Relaxed structures from a DFT study of the gas-phase ligand exchange SiH3N(CH3)2 + Al(C2H5)3 → SiH2(CH2CH3)(N(CH3)2) + AlH(C2H5)2

They can include metastable forms and fragments. Learned potentials proposed many of the starting structures.

A free molecule (4 C, 13 H, 1 N and 1 Si atoms, singlet), relaxed in ωB97X-D3(BJ):
19
pbc="F F F"
C 0.266 0.906 2.217
H 1.313 1.239 2.125
H -0.059 1.113 3.25
H -0.332 1.538 1.542
C 0.124 -0.577 1.858
H -0.923 -0.91 1.972
H 0.706 -1.206 2.555
Si 0.72 -0.986 0.133
H 0.497 -2.45 -0.1
H 2.182 -0.734 0.002
N -0.05 0.026 -1.031
C 0.554 0.251 -2.33
H 0.201 -0.469 -3.096
H 0.319 1.268 -2.697
H 1.649 0.165 -2.262
C -1.493 0.17 -1.036
H -1.782 1.183 -1.371
H -1.9 0.028 -0.024
H -1.992 -0.558 -1.707

The products' complex (1 Al, 8 C, 24 H, 1 N and 1 Si atoms, singlet), relaxed in ωB97X-D3(BJ):
35
pbc="F F F"
C 2.41 0.689 0.592
H 2.988 1.482 0.087
H 2.062 1.057 1.565
H 3.059 -0.181 0.766
N 1.248 0.275 -0.232
C 1.726 -0.345 -1.487
H 2.285 -1.263 -1.25
H 0.872 -0.618 -2.121
H 2.386 0.345 -2.041
Si 0.209 1.7 -0.55
H 0.03 2.396 0.742
H 1.471 -1.951 1.433
H 1.009 2.574 -1.456
Al 0.203 -1.156 0.825
C -0.884 -0.156 2.153
H -1.616 0.53 1.685
H -1.515 -0.957 2.589
C -0.151 0.564 3.295
H -0.827 0.891 4.104
H 0.369 1.471 2.941
H 0.615 -0.084 3.755
C -0.845 -2.193 -0.508
H -1.195 -1.578 -1.358
H -1.777 -2.493 0.01
C -0.144 -3.453 -1.04
H 0.186 -4.107 -0.216
H -0.787 -4.061 -1.702
H 0.763 -3.207 -1.618
C -1.412 1.275 -1.355
H -1.228 0.747 -2.305
H -1.969 0.577 -0.712
C -2.224 2.556 -1.6
H -3.187 2.333 -2.085
H -2.445 3.079 -0.655
H -1.683 3.263 -2.25

The reactants' complex (1 Al, 8 C, 24 H, 1 N and 1 Si atoms, singlet), relaxed in ωB97X-D3(BJ):
35
pbc="F F F"
C 1.897 -1.416 1.063
H 2.661 -0.904 0.462
H 1.758 -0.854 1.996
H 2.249 -2.435 1.298
N 0.622 -1.452 0.312
C 0.813 -2.077 -1.017
H 1.287 -3.069 -0.919
H -0.158 -2.188 -1.517
H 1.448 -1.435 -1.642
Si -0.621 -2.346 1.226
H -0.62 -1.879 2.626
H -0.232 -3.782 1.178
H -1.917 -2.152 0.548
Al -0.035 0.505 0.053
C -1.332 0.394 -1.443
H -0.878 -0.028 -2.359
H -2.19 -0.261 -1.204
C -1.845 1.812 -1.754
H -2.594 1.839 -2.565
H -1.02 2.48 -2.057
H -2.315 2.279 -0.87
C 1.603 1.545 -0.371
H 2.308 1.572 0.48
H 1.22 2.583 -0.432
C 2.357 1.229 -1.672
H 1.669 1.152 -2.531
H 3.114 1.99 -1.934
H 2.897 0.267 -1.615
C -0.81 1.005 1.818
H -0.24 0.59 2.672
H -0.607 2.094 1.874
C -2.315 0.783 2.035
H -2.689 1.238 2.97
H -2.907 1.209 1.209
H -2.579 -0.287 2.079
